Relaxed point defects in Ca5CdO6 (C2/m)

Each is one defect in a periodic cell, named by the atoms that it adds and removes. Nearby atoms may have rearranged, and its site needn't be the most stable one. Unless it was free, the lattice is the bulk crystal's, which may come from another functional.

One O vacancy (Ca25Cd5O29, charge +2), loosely relaxed in r2SCAN:
59
Lattice="7.8009 0 -5.5133 0 10.1307 0 6.8258 5.0654 5.513" pbc="T T T"
Ca 7.805 3.395 -5.504
O 8.755 8.427 -4.152
O 8.749 1.724 -4.104
O 5.884 3.379 -4.09
O 8.762 5.047 -4.098
Cd 6.753 5.188 -2.859
Ca 6.757 1.572 -2.844
Ca 9.872 3.376 -2.843
Ca 9.749 6.759 -2.761
Ca 6.828 8.431 -2.763
Cd 9.747 10.125 -2.767
Ca 3.911 3.373 -2.744
Ca 3.897 6.775 -2.748
Cd 3.893 10.114 -2.732
O 4.934 1.737 -1.356
O 1.966 3.362 -1.351
O 10.652 5.048 -1.367
O 4.909 5.052 -1.379
O 7.797 6.702 -1.38
O 1.957 6.756 -1.378
O 4.881 8.436 -1.386
O 10.733 8.425 -1.354
O 7.78 10.173 -1.371
O 10.679 11.857 -1.374
Ca 2.912 1.641 -0.017
Ca 2.904 5.087 -0.022
Ca 5.852 6.739 0.004
Ca 11.707 6.743 -0.027
Ca 2.925 8.461 0.007
Ca 8.773 8.457 -0.006
Ca 5.848 10.134 0.003
Ca 11.71 10.123 -0.02
Ca 11.685 13.528 -0.018
Ca 5.727 3.409 0.095
Ca 8.845 5.178 0.105
Ca 8.836 11.672 0.101
O 6.866 5.05 1.325
O 6.824 11.87 1.309
O 12.649 11.856 1.344
O 9.698 13.482 1.308
O 3.882 3.361 1.358
O 12.677 5.058 1.357
O 3.892 6.741 1.366
O 9.762 6.779 1.38
O 6.83 8.435 1.363
O 3.914 10.139 1.37
O 9.786 10.109 1.378
Ca 4.868 8.439 2.742
Ca 7.795 13.503 2.745
Cd 4.891 5.1 2.775
Ca 7.793 6.78 2.772
Cd 7.79 10.104 2.777
Ca 4.89 11.795 2.768
O 8.766 5.068 4.129
O 5.855 6.766 4.149
O 5.83 10.133 4.141
O 5.842 13.507 4.119
Ca 6.822 11.82 5.488
Ca 6.833 15.179 5.49

One O vacancy (Ca25Cd5O29, charge +1, atomic moments summing to 0.4 μB), loosely relaxed in r2SCAN:
59
Lattice="7.8009 0 -5.5133 0 10.1307 0 6.8258 5.0654 5.513" pbc="T T T"
Ca 7.801 3.395 -5.509
O 8.759 8.429 -4.152
O 8.757 1.712 -4.131
O 8.799 5.063 -4.144
O 5.849 6.748 -4.134
Ca 6.778 1.622 -2.821
Ca 3.901 3.375 -2.755
Ca 9.82 3.379 -2.816
Cd 6.826 5.068 -2.759
Ca 9.749 6.762 -2.762
Ca 6.828 8.427 -2.758
Cd 9.746 10.131 -2.761
Ca 3.907 6.762 -2.745
Cd 3.893 10.12 -2.744
O 4.906 1.724 -1.367
O 1.958 3.361 -1.365
O 4.857 5.064 -1.364
O 10.678 5.051 -1.373
O 1.954 6.766 -1.379
O 7.815 6.772 -1.357
O 4.879 8.438 -1.38
O 10.732 8.432 -1.365
O 7.779 10.164 -1.373
O 10.706 11.85 -1.369
Ca 2.914 1.651 -0.016
Ca 2.909 5.084 -0.021
Ca 5.85 6.742 0
Ca 11.702 6.739 -0.024
Ca 2.923 8.463 0.003
Ca 8.774 8.466 -0.003
Ca 5.847 10.138 -0.003
Ca 11.714 10.12 -0.005
Ca 11.695 13.522 -0.006
Ca 5.763 3.41 0.058
Ca 8.814 5.14 0.056
Ca 8.815 11.722 0.062
O 6.853 5.062 1.344
O 6.819 11.858 1.329
O 9.72 13.487 1.331
O 3.882 3.361 1.363
O 3.893 6.759 1.367
O 9.746 6.769 1.368
O 6.821 8.441 1.367
O 12.666 8.413 1.365
O 3.914 10.139 1.367
O 9.775 10.13 1.37
O 12.685 15.19 1.363
Ca 4.866 8.443 2.746
Ca 7.794 13.502 2.747
Cd 4.884 5.09 2.765
Ca 7.793 6.774 2.764
Cd 7.792 10.119 2.77
Ca 4.885 11.806 2.762
O 8.759 5.066 4.131
O 5.856 6.765 4.141
O 5.831 10.134 4.14
O 5.846 13.5 4.131
Ca 6.823 11.806 5.505
Ca 6.827 15.184 5.496

One Ca vacancy (Ca24Cd5O30, charge -2), loosely relaxed in r2SCAN:
59
Lattice="7.8009 0 -5.5133 0 10.1307 0 6.8258 5.0654 5.513" pbc="T T T"
O 8.791 5.065 -4.152
O 8.831 1.805 -4.053
O 8.831 8.319 -4.053
O 5.719 10.128 -4.029
Ca 6.858 1.658 -2.817
Cd 6.845 5.063 -2.759
Ca 6.856 8.469 -2.818
Cd 9.682 10.127 -2.847
Ca 9.777 3.388 -2.739
Ca 9.779 6.738 -2.736
O 1.953 3.361 -1.377
O 7.81 3.375 -1.362
O 4.852 5.063 -1.379
O 1.952 6.767 -1.375
O 7.809 6.752 -1.361
O 10.74 8.437 -1.358
O 7.772 10.129 -1.384
O 10.74 11.823 -1.357
O 4.905 1.746 -1.34
O 10.731 5.062 -1.337
O 4.906 8.381 -1.341
Ca 2.846 1.637 -0.005
Ca 5.847 3.389 0
Ca 2.921 5.063 0.007
Ca 8.794 5.064 0.027
Ca 5.846 6.738 0.001
Ca 11.779 6.699 -0.005
Ca 2.847 8.491 -0.005
Ca 8.782 8.455 -0.011
Ca 5.834 10.129 -0.037
Ca 11.705 10.129 -0.016
Ca 8.781 11.804 -0.011
Ca 11.779 13.555 -0.005
O 3.889 3.371 1.348
O 3.887 6.756 1.348
O 9.719 6.812 1.332
O 3.896 10.13 1.326
O 9.72 13.446 1.332
O 6.856 5.064 1.374
O 6.818 8.441 1.351
O 12.677 8.424 1.364
O 9.774 10.129 1.37
O 6.818 11.817 1.352
O 12.676 11.832 1.366
Ca 4.849 8.455 2.726
Cd 7.781 10.129 2.75
Ca 4.851 11.803 2.729
Cd 4.945 5.063 2.835
Cd 10.727 5.063 2.75
Ca 7.77 6.723 2.809
Ca 10.727 8.418 2.75
Ca 10.727 11.84 2.751
Ca 7.769 13.534 2.809
O 8.91 5.064 4.017
O 5.794 6.873 4.044
O 5.796 13.386 4.045
O 5.837 10.127 4.143
Ca 6.829 8.395 5.508
Ca 6.826 11.863 5.508

One Cd vacancy (Ca25Cd4O30, charge -2), loosely relaxed in r2SCAN:
59
Lattice="7.8009 0 -5.5133 0 10.1307 0 6.8258 5.0654 5.513" pbc="T T T"
Ca 7.772 3.431 -5.453
Ca 7.778 6.696 -5.454
O 8.761 1.693 -4.156
O 8.889 5.063 -4.222
O 8.76 8.433 -4.153
O 5.875 10.131 -4.144
Ca 6.826 1.752 -2.757
Ca 3.975 3.404 -2.755
Ca 9.669 3.403 -2.762
Ca 3.978 6.723 -2.762
Ca 9.674 6.724 -2.761
Ca 6.821 8.376 -2.759
Cd 9.747 10.128 -2.732
O 4.885 1.694 -1.363
O 1.95 3.338 -1.378
O 10.673 5.061 -1.407
O 1.955 6.787 -1.379
O 4.884 8.429 -1.358
O 10.736 8.441 -1.383
O 7.776 10.128 -1.373
O 10.738 11.816 -1.382
O 7.877 3.23 -1.264
O 4.756 5.064 -1.291
O 7.874 6.894 -1.27
Ca 5.874 3.426 -0.065
Ca 8.719 5.066 -0.072
Ca 5.879 6.695 -0.064
Ca 2.923 1.677 -0.003
Ca 2.92 5.062 -0.002
Ca 14.609 5.061 -0.003
Ca 11.677 6.712 -0.03
Ca 2.92 8.449 -0.001
Ca 8.797 8.477 0.023
Ca 5.866 10.13 -0.005
Ca 8.8 11.774 0.026
Ca 11.678 13.545 -0.024
Ca 11.752 10.127 0.066
O 12.597 8.297 1.265
O 12.602 11.955 1.261
O 3.896 3.338 1.373
O 6.845 5.06 1.36
O 9.74 6.749 1.379
O 3.897 6.786 1.372
O 6.811 8.442 1.383
O 3.923 10.128 1.355
O 9.8 10.125 1.403
O 6.812 11.816 1.383
O 9.736 13.508 1.378
Cd 4.861 5.063 2.724
Cd 10.728 5.061 2.728
Ca 7.807 6.764 2.747
Ca 4.865 8.427 2.761
Cd 7.812 10.129 2.787
Ca 4.867 11.829 2.758
Ca 7.806 13.49 2.751
O 5.862 6.752 4.126
O 5.827 10.13 4.149
O 5.86 13.505 4.126
O 8.751 15.193 4.151

One interstitial O atom (Ca25Cd5O31, charge -2), loosely relaxed in r2SCAN:
61
Lattice="7.8009 0 -5.5133 0 10.1307 0 6.8258 5.0654 5.513" pbc="T T T"
Ca 7.825 6.67 -5.452
Ca 7.795 10.101 -5.491
O 5.843 0.022 -4.11
O 8.706 1.66 -4.13
O 5.864 3.353 -4.143
O 8.783 5.05 -4.088
O 5.819 6.708 -4.071
O 8.836 8.433 -4.102
Ca 9.738 3.343 -2.779
Ca 9.768 6.772 -2.759
Ca 6.834 8.435 -2.791
Cd 9.769 10.134 -2.764
Ca 6.816 1.687 -2.734
Ca 3.918 3.373 -2.748
Cd 6.827 5.052 -2.723
O 4.87 1.683 -1.377
O 7.808 3.346 -1.365
O 4.842 5.072 -1.368
O 10.748 5.081 -1.38
O 1.96 6.756 -1.355
O 7.847 6.813 -1.435
O 4.872 8.434 -1.408
O 10.765 8.421 -1.358
O 7.794 10.106 -1.395
O 10.739 11.818 -1.366
Ca 2.876 1.613 -0.059
Ca 8.843 5.068 -0.054
Ca 0.03 3.377 0.012
Ca 2.904 5.043 -0.011
Ca 11.727 6.747 0.016
Ca 5.878 6.758 -0.044
Ca 2.916 8.449 -0.029
Ca 8.782 8.455 -0.004
Ca 5.848 10.12 -0.023
Ca 11.726 10.13 0.003
Ca 8.789 11.782 -0.01
Ca 11.713 13.505 0.034
Ca 5.831 3.428 0.054
O 7.102 5.369 1.138
O 3.474 3.267 1.159
O 3.888 6.8 1.347
O 6.799 8.427 1.334
O 3.915 10.111 1.342
O 9.825 10.104 1.345
O 6.952 11.593 1.294
O 9.811 6.801 1.356
O 9.743 13.476 1.358
O 5.74 3.555 2.159
Cd 10.705 5.055 2.737
Ca 7.811 6.762 2.699
Ca 4.894 8.476 2.741
Cd 7.804 10.11 2.748
Ca 7.756 13.503 2.743
Cd 4.812 5.235 2.8
Ca 10.699 11.811 2.755
Ca 4.879 11.864 2.757
O 8.725 5.039 4.108
O 8.754 8.447 4.067
O 5.875 6.802 4.154
O 5.841 10.097 4.17
O 5.894 13.392 4.625

One interstitial O atom (Ca25Cd5O31, charge -1, atomic moments summing to 0.9 μB), loosely relaxed in r2SCAN:
61
Lattice="7.8009 0 -5.5133 0 10.1307 0 6.8258 5.0654 5.513" pbc="T T T"
Ca 7.826 10.137 -5.48
Ca 7.855 6.632 -5.439
O 5.869 0.012 -4.144
O 8.757 1.679 -4.133
O 5.863 3.358 -4.138
O 8.824 5.034 -4.098
O 5.846 6.725 -4.112
O 8.813 8.431 -4.108
Ca 9.818 3.353 -2.799
Ca 9.738 6.777 -2.751
Ca 6.825 8.438 -2.793
Cd 9.749 10.122 -2.763
Ca 6.835 1.707 -2.73
Ca 3.923 3.367 -2.738
Cd 6.834 5.031 -2.712
O 4.887 1.678 -1.391
O 7.825 3.352 -1.369
O 4.865 5.06 -1.37
O 10.733 5.099 -1.372
O 7.829 6.8 -1.412
O 4.877 8.429 -1.412
O 10.765 8.422 -1.368
O 7.796 10.114 -1.392
O 10.758 11.804 -1.374
Ca 2.896 1.612 -0.084
Ca 2.911 5.044 -0.052
Ca 5.877 6.747 -0.058
Ca 2.9 8.454 -0.056
Ca 0.036 3.379 0.015
Ca 8.815 5.056 -0.041
Ca 11.712 6.751 0.035
Ca 8.786 8.463 -0.008
Ca 5.852 10.121 -0.046
Ca 11.72 10.12 0.021
Ca 8.788 11.799 -0.016
Ca 11.75 13.513 -0.032
Ca 5.806 3.416 0.16
O 3.642 3.274 1.088
O 6.99 5.216 1.204
O 3.864 6.835 1.309
O 6.803 8.425 1.331
O 3.906 10.088 1.318
O 9.802 10.112 1.349
O 6.879 11.7 1.31
O 9.763 13.483 1.34
O 9.779 6.79 1.355
O 5.479 3.563 2.582
Cd 10.717 5.048 2.718
Ca 7.81 6.754 2.694
Ca 4.889 8.486 2.734
Cd 7.816 10.119 2.724
Ca 4.849 11.682 2.746
Ca 10.716 11.821 2.734
Cd 4.761 5.451 2.769
Ca 7.721 13.499 2.752
O 8.724 5.043 4.083
O 8.75 8.434 4.065
O 8.789 11.813 4.119
O 5.88 6.825 4.163
O 5.843 10.086 4.166
O 6.041 13.377 4.551

One interstitial Ca atom (Ca26Cd5O30, charge +2), relaxed in r2SCAN:
61
Lattice="7.8009 0 -5.5133 0 10.1307 0 6.8258 5.0654 5.513" pbc="T T T"
Ca 7.807 3.411 -5.497
Ca 7.809 6.721 -5.497
Ca 7.844 10.132 -5.371
O 8.724 1.68 -4.136
O 5.872 3.378 -4.146
O 8.958 5.063 -4.118
O 5.873 6.753 -4.147
O 8.724 8.453 -4.136
Ca 6.739 1.656 -2.748
Ca 9.533 3.103 -2.655
Cd 6.792 5.066 -2.736
Ca 9.53 7.031 -2.655
Ca 6.738 8.476 -2.747
Cd 9.763 10.132 -2.73
O 4.837 1.686 -1.391
O 7.744 3.345 -1.355
O 4.853 5.067 -1.404
O 7.744 6.788 -1.354
O 4.837 8.446 -1.392
O 7.763 10.132 -1.375
O 10.666 5.065 -1.296
O 10.718 8.448 -1.348
O 10.718 11.814 -1.348
Ca 2.845 5.065 -0.407
Ca 2.899 1.646 -0.032
Ca 5.813 3.369 -0.017
Ca 8.76 5.066 -0.01
Ca 11.689 6.746 0.004
Ca 5.814 6.764 -0.016
Ca 2.899 8.487 -0.033
Ca 8.743 8.499 0.029
Ca 5.802 10.132 -0.011
Ca 11.708 10.132 0.004
Ca 8.744 11.765 0.03
Ca 11.688 13.517 0.004
O 3.879 3.239 1.303
O 6.87 5.066 1.317
O 12.667 5.066 1.349
O 9.744 6.779 1.336
O 3.878 6.896 1.301
O 9.744 13.483 1.337
O 6.79 8.431 1.357
O 3.875 10.132 1.368
O 9.758 10.131 1.382
O 6.79 11.832 1.356
Ca 3.267 5.069 2.14
Cd 10.69 5.066 2.732
Ca 7.901 6.844 2.714
Ca 10.756 8.422 2.697
Ca 4.86 8.467 2.747
Cd 7.72 10.132 2.685
Ca 4.861 11.797 2.747
Ca 10.756 11.84 2.696
Ca 7.901 13.419 2.715
Cd 5.68 5.067 3.072
O 8.665 5.066 4.101
O 8.767 8.414 4.087
O 8.767 11.848 4.087
O 5.889 6.842 4.196
O 5.848 10.132 4.157
O 5.89 13.421 4.196

One interstitial Ca atom (Ca26Cd5O30, charge +1, atomic moments summing to 0.7 μB), loosely relaxed in r2SCAN:
61
Lattice="7.8009 0 -5.5133 0 10.1307 0 6.8258 5.0654 5.513" pbc="T T T"
Ca 7.817 3.426 -5.481
Ca 7.817 6.705 -5.48
Ca 7.844 10.131 -5.383
O 8.721 1.669 -4.115
O 8.914 5.067 -4.098
O 8.723 8.464 -4.115
Ca 6.736 1.658 -2.748
Ca 9.525 3.127 -2.661
Cd 6.794 5.066 -2.73
Ca 9.526 7.005 -2.662
Ca 6.735 8.474 -2.748
Cd 9.769 10.132 -2.739
O 4.839 1.685 -1.392
O 7.723 3.329 -1.354
O 4.852 5.066 -1.39
O 7.724 6.804 -1.354
O 4.839 8.448 -1.392
O 10.721 8.44 -1.355
O 7.761 10.132 -1.368
O 10.721 11.823 -1.355
O 10.558 5.066 -1.298
Ca 2.843 5.066 -0.384
Ca 2.887 1.637 -0.047
Ca 5.803 3.382 0.014
Ca 8.754 5.066 -0.008
Ca 11.707 6.728 -0.032
Ca 5.804 6.751 0.015
Ca 2.886 8.496 -0.048
Ca 8.743 8.491 0.026
Ca 5.799 10.132 -0.009
Ca 11.71 10.132 -0.007
Ca 8.744 11.773 0.027
Ca 11.707 13.535 -0.032
O 3.79 3.21 1.246
O 3.79 6.921 1.246
O 6.964 5.067 1.309
O 12.663 5.066 1.346
O 9.764 6.791 1.334
O 9.764 13.472 1.334
O 6.787 8.433 1.353
O 12.688 8.446 1.367
O 3.885 10.131 1.37
O 9.761 10.132 1.367
O 6.788 11.831 1.353
O 12.688 11.816 1.367
Ca 3.299 5.065 2.152
Cd 10.689 5.066 2.715
Ca 7.894 6.834 2.717
Ca 4.863 8.435 2.747
Ca 10.757 8.423 2.697
Cd 7.718 10.132 2.694
Ca 4.864 11.829 2.747
Ca 10.757 11.84 2.697
Ca 7.893 13.429 2.719
Cd 5.678 5.067 3.089
O 8.688 5.066 4.092
O 8.776 8.431 4.069
O 5.838 10.132 4.148
O 8.776 11.832 4.069
O 5.992 6.894 4.258
O 5.994 13.37 4.261

One interstitial Cd atom (Ca25Cd6O30, charge +2), loosely relaxed in r2SCAN:
61
Lattice="7.8009 0 -5.5133 0 10.1307 0 6.8258 5.0654 5.513" pbc="T T T"
Ca 7.803 3.423 -5.49
Ca 7.804 6.709 -5.49
Ca 7.836 10.131 -5.338
O 8.719 1.685 -4.132
O 8.982 5.069 -4.11
O 8.72 8.448 -4.131
Ca 6.737 1.667 -2.743
Ca 9.534 3.161 -2.681
Cd 6.782 5.067 -2.734
Ca 9.538 6.97 -2.682
Ca 6.736 8.464 -2.743
Cd 9.759 10.131 -2.725
O 4.825 1.688 -1.393
O 7.731 3.35 -1.353
O 4.841 5.066 -1.396
O 7.733 6.783 -1.353
O 4.825 8.444 -1.392
O 10.714 8.442 -1.356
O 7.751 10.132 -1.38
O 10.713 11.821 -1.357
O 10.632 5.066 -1.305
Ca 2.825 5.067 -0.351
Ca 2.88 1.631 -0.047
Ca 5.805 3.373 -0.018
Ca 8.749 5.066 -0.012
Ca 11.69 6.75 -0.006
Ca 5.806 6.758 -0.018
Ca 2.882 8.5 -0.046
Ca 8.74 8.496 0.008
Ca 5.795 10.132 -0.017
Ca 11.702 10.131 -0.001
Ca 8.739 11.767 0.008
Ca 11.689 13.514 -0.007
O 3.838 3.217 1.286
O 6.88 5.066 1.305
O 9.75 6.783 1.328
O 3.84 6.911 1.288
O 6.781 8.433 1.35
O 6.78 11.83 1.35
O 9.75 13.479 1.328
O 12.655 5.066 1.357
O 12.686 8.446 1.367
O 3.874 10.131 1.364
O 9.748 10.132 1.37
O 12.686 11.816 1.366
Cd 3.478 5.062 2.196
Cd 10.684 5.065 2.726
Ca 7.911 6.865 2.696
Ca 10.749 8.435 2.702
Cd 7.717 10.132 2.683
Ca 10.75 11.828 2.702
Ca 7.909 13.398 2.697
Ca 4.853 8.467 2.753
Ca 4.854 11.797 2.753
Cd 5.788 5.069 3.12
O 8.636 5.063 4.091
O 8.762 8.417 4.085
O 8.763 11.846 4.084
O 5.897 6.868 4.21
O 5.839 10.132 4.15
O 5.897 13.397 4.209

One interstitial Cd atom (Ca25Cd6O30, charge +1, atomic moments summing to 0.8 μB), loosely relaxed in r2SCAN:
61
Lattice="7.8009 0 -5.5133 0 10.1307 0 6.8258 5.0654 5.513" pbc="T T T"
Ca 7.814 3.442 -5.473
Ca 7.813 6.69 -5.474
Ca 7.841 10.131 -5.323
O 8.713 1.678 -4.108
O 8.915 5.068 -4.09
O 8.714 8.454 -4.109
Ca 6.733 1.677 -2.743
Ca 9.547 3.208 -2.702
Cd 6.79 5.067 -2.73
Ca 9.55 6.923 -2.704
Ca 6.733 8.455 -2.742
Cd 9.762 10.131 -2.731
O 4.821 1.684 -1.392
O 7.714 3.336 -1.356
O 4.836 5.066 -1.385
O 7.716 6.797 -1.356
O 4.822 8.448 -1.392
O 10.716 8.432 -1.366
O 7.743 10.132 -1.377
O 10.714 11.83 -1.366
O 10.518 5.065 -1.295
Ca 2.824 5.067 -0.273
Ca 2.854 1.618 -0.069
Ca 2.856 8.513 -0.068
Ca 5.787 3.391 0.007
Ca 8.737 5.066 -0.01
Ca 5.787 6.741 0.007
Ca 11.698 6.737 -0.034
Ca 8.741 8.49 -0.007
Ca 5.793 10.131 -0.015
Ca 11.696 10.132 -0.014
Ca 8.74 11.773 -0.005
Ca 11.698 13.525 -0.034
O 3.728 3.191 1.218
O 3.729 6.937 1.217
O 6.964 5.068 1.296
O 12.654 5.066 1.349
O 9.766 6.796 1.327
O 6.774 8.431 1.343
O 6.772 11.832 1.343
O 9.765 13.466 1.328
O 12.675 8.451 1.362
O 3.876 10.131 1.359
O 9.747 10.132 1.352
O 12.675 11.811 1.363
Cd 3.644 5.063 2.267
Cd 10.689 5.065 2.707
Ca 7.918 6.884 2.693
Ca 4.845 8.436 2.743
Ca 10.75 8.444 2.706
Cd 7.72 10.132 2.697
Ca 4.846 11.827 2.744
Ca 10.75 11.819 2.706
Ca 7.916 13.379 2.693
Cd 5.88 5.068 3.163
O 8.632 5.064 4.066
O 8.771 8.445 4.073
O 5.82 10.131 4.137
O 8.769 11.818 4.073
O 5.981 6.915 4.264
O 5.98 13.35 4.265

O in place of one Ca atom (Ca24Cd5O31, charge +2), loosely relaxed in r2SCAN:
60
Lattice="7.8009 0 -5.5133 0 10.1307 0 6.8258 5.0654 5.513" pbc="T T T"
O 8.217 10.125 -4.953
O 8.68 1.193 -4.269
O 8.686 8.928 -4.265
O 8.785 5.068 -4.149
O 5.619 10.132 -3.966
Cd 6.836 5.067 -2.771
Ca 6.789 1.678 -2.739
Ca 9.807 3.442 -2.709
Ca 9.809 6.695 -2.712
Ca 6.788 8.457 -2.738
Cd 9.891 10.133 -2.547
O 4.878 1.681 -1.389
O 1.942 3.337 -1.364
O 7.824 3.343 -1.409
O 4.859 5.069 -1.387
O 10.707 5.069 -1.376
O 1.941 6.798 -1.364
O 7.825 6.792 -1.413
O 10.729 8.405 -1.366
O 4.879 8.451 -1.387
O 7.801 10.13 -1.388
O 10.729 11.859 -1.366
Ca 2.942 1.648 -0.062
Ca 2.943 8.489 -0.063
Ca 5.833 3.413 -0.001
Ca 2.908 5.067 -0.009
Ca 8.752 5.07 0.002
Ca 5.837 6.724 -0.001
Ca 11.775 6.72 -0.025
Ca 8.769 8.453 0.011
Ca 5.873 10.131 0.016
Ca 11.727 10.133 0.036
Ca 8.77 11.812 0.007
Ca 11.775 13.546 -0.025
O 3.822 3.325 1.326
O 3.822 6.811 1.323
O 6.819 8.432 1.344
O 3.873 10.133 1.338
O 6.819 11.835 1.339
O 6.824 5.069 1.356
O 9.748 6.755 1.355
O 12.701 8.398 1.358
O 9.776 10.132 1.364
O 12.701 11.866 1.358
O 9.748 13.511 1.36
Cd 10.697 5.067 2.705
Ca 4.859 8.451 2.705
Ca 10.716 8.456 2.743
Cd 7.797 10.134 2.738
Ca 4.861 11.813 2.706
Ca 10.717 11.809 2.742
Cd 4.961 5.067 2.836
Ca 7.748 6.752 2.78
Ca 7.746 13.514 2.781
O 9 5.069 3.928
O 5.794 6.861 4.043
O 5.793 13.406 4.046
O 5.828 10.13 4.14
Ca 6.785 8.45 5.43
Ca 6.787 11.812 5.427

O in place of one Ca atom (Ca24Cd5O31, charge -2), loosely relaxed in r2SCAN:
60
Lattice="7.8009 0 -5.5133 0 10.1307 0 6.8258 5.0654 5.513" pbc="T T T"
O 8.769 8.404 -4.157
O 5.875 6.757 -4.128
O 5.882 10.126 -4.142
O 8.923 1.504 -3.995
O 8.869 5.191 -4.01
O 5.666 3.499 -3.831
Ca 6.9 1.739 -2.87
Ca 9.706 3.374 -2.824
Ca 3.918 6.74 -2.756
Ca 6.864 8.466 -2.76
Cd 3.921 0.011 -2.747
Ca 3.804 3.376 -2.686
Cd 6.943 5.16 -2.723
Ca 9.806 6.796 -2.739
Cd 9.832 10.082 -2.709
O 4.882 1.687 -1.368
O 2.003 3.352 -1.409
O 7.827 3.371 -1.394
O 10.694 5.03 -1.359
O 1.973 6.77 -1.377
O 4.902 8.427 -1.382
O 4.851 5.087 -1.346
O 7.829 6.811 -1.324
O 10.778 8.442 -1.329
O 7.788 10.123 -1.343
O 10.784 11.833 -1.321
Ca 5.861 3.394 -0.058
Ca 2.859 1.686 0.013
Ca 2.833 5.043 0.003
Ca 8.808 5.069 0.012
Ca 0.021 6.655 -0.002
Ca 5.835 6.736 0.023
Ca 11.749 6.706 -0.042
Ca 2.934 8.47 0.018
Ca 8.803 8.471 0.031
Ca 5.86 10.146 -0.007
Ca 11.862 10.075 -0.006
Ca 8.811 11.788 -0.012
Ca 11.73 13.509 -0.019
O 13.403 8.121 0.582
O 3.88 3.382 1.329
O 6.881 5.035 1.307
O 3.883 6.793 1.335
O 6.833 11.868 1.319
O 9.755 6.757 1.371
O 6.841 8.421 1.371
O 3.972 10.11 1.35
O 9.781 10.141 1.367
O 9.764 13.491 1.376
Cd 4.847 4.998 2.682
Ca 4.865 11.854 2.718
Ca 7.77 6.766 2.81
Ca 4.976 8.432 2.843
Cd 7.771 10.098 2.827
Ca 7.791 13.496 2.757
O 5.78 6.537 3.941
O 5.807 10.281 3.99
O 8.764 5.065 4.136
O 5.887 13.463 4.162
Ca 6.834 5.139 5.502

O in place of one Ca atom (Ca24Cd5O31, charge -4), relaxed in r2SCAN:
60
Lattice="7.8009 0 -5.5133 0 10.1307 0 6.8258 5.0654 5.513" pbc="T T T"
Ca 7.822 3.255 -5.479
Ca 7.798 6.671 -5.509
Cd 8.042 10.051 -4.931
O 5.856 3.358 -4.087
O 8.821 5.051 -4.088
O 5.88 6.731 -4.07
O 8.75 8.198 -4.12
O 5.913 10.107 -4.022
O 8.734 1.881 -3.716
Cd 4.04 10.123 -2.772
Ca 3.913 3.369 -2.725
Cd 6.872 5.03 -2.723
Ca 3.913 6.758 -2.724
Ca 9.817 6.763 -2.676
Ca 6.878 1.689 -2.624
Ca 9.803 3.369 -2.633
Ca 6.913 8.395 -2.644
O 2.331 9.815 -1.596
O 2.05 3.561 -1.426
O 4.894 1.758 -1.306
O 4.897 5.056 -1.322
O 1.962 6.728 -1.345
O 7.848 6.72 -1.293
O 4.992 8.308 -1.319
O 7.8 3.4 -1.242
O 10.703 5.047 -1.248
O 10.732 8.352 -1.213
O 7.672 10.087 -1.235
O 10.873 11.932 -1.206
Ca 8.846 11.745 -0.062
Ca 2.926 5.061 0.042
Ca 11.756 6.729 0.027
Ca 2.932 8.448 0.033
Ca 8.801 8.47 0.014
Ca 5.837 10.108 0.033
Ca 11.687 10.107 -0.016
Ca 2.854 1.613 0.054
Ca 5.854 3.373 0.07
Ca 8.82 5.039 0.099
Ca 5.863 6.714 0.083
Ca 11.803 13.522 0.057
O 3.853 6.76 1.324
O 3.973 10.142 1.282
O 9.786 13.405 1.327
O 3.911 3.388 1.425
O 6.863 5.023 1.404
O 9.761 6.777 1.404
O 6.81 8.42 1.4
O 9.806 10.133 1.376
O 6.833 11.81 1.4
Ca 4.721 8.526 2.75
Ca 7.759 6.718 2.823
Cd 7.784 10.116 2.757
Ca 4.795 11.771 2.78
Ca 7.827 13.475 2.815
Cd 4.916 5.018 2.857
O 5.437 6.854 3.892
O 5.872 13.395 4.138
O 5.812 10.105 4.157
O 7.669 6.46 4.876

O in place of one Ca atom (Ca24Cd5O31, charge +1, atomic moments summing to 0.9 μB), relaxed in r2SCAN:
60
Lattice="7.8009 0 -5.5133 0 10.1307 0 6.8258 5.0654 5.513" pbc="T T T"
O 8.239 10.132 -4.93
O 8.703 1.219 -4.237
O 5.879 3.338 -4.155
O 8.785 5.066 -4.155
O 8.705 8.914 -4.238
Cd 6.832 5.067 -2.766
Ca 6.774 1.652 -2.746
Ca 9.81 3.447 -2.705
Ca 9.81 6.686 -2.705
Ca 6.774 8.481 -2.746
Cd 9.891 10.132 -2.549
O 4.886 1.704 -1.372
O 1.938 3.34 -1.359
O 7.825 3.341 -1.423
O 4.858 5.067 -1.389
O 10.712 5.067 -1.376
O 1.937 6.795 -1.36
O 7.825 6.793 -1.422
O 4.888 8.432 -1.372
O 10.728 8.407 -1.372
O 7.801 10.131 -1.379
O 10.727 11.856 -1.371
Ca 2.94 1.629 -0.073
Ca 2.939 8.507 -0.075
Ca 5.831 3.399 -0.005
Ca 2.914 5.068 -0.013
Ca 8.763 5.066 0.007
Ca 5.83 6.735 -0.006
Ca 11.778 6.714 -0.016
Ca 8.769 8.447 0.014
Ca 5.863 10.133 0
Ca 11.726 10.132 0.033
Ca 8.768 11.818 0.014
Ca 11.778 13.551 -0.017
O 3.813 3.324 1.325
O 6.822 5.068 1.343
O 3.812 6.812 1.327
O 9.736 6.772 1.342
O 6.817 8.435 1.344
O 3.884 10.133 1.34
O 6.817 11.83 1.344
O 9.738 13.491 1.342
O 9.781 10.133 1.365
O 12.703 11.86 1.358
O 12.474 5.066 1.515
Cd 10.696 5.067 2.7
Ca 10.715 8.438 2.744
Ca 4.862 8.45 2.702
Cd 7.796 10.132 2.737
Ca 4.863 11.815 2.702
Ca 10.716 11.827 2.745
Cd 4.972 5.067 2.842
Ca 7.75 6.74 2.782
Ca 7.75 13.527 2.781
O 8.965 5.068 3.945
O 5.79 6.871 4.043
O 5.791 13.393 4.043
O 5.824 10.133 4.139
Ca 6.777 8.443 5.42
Ca 6.778 11.822 5.422
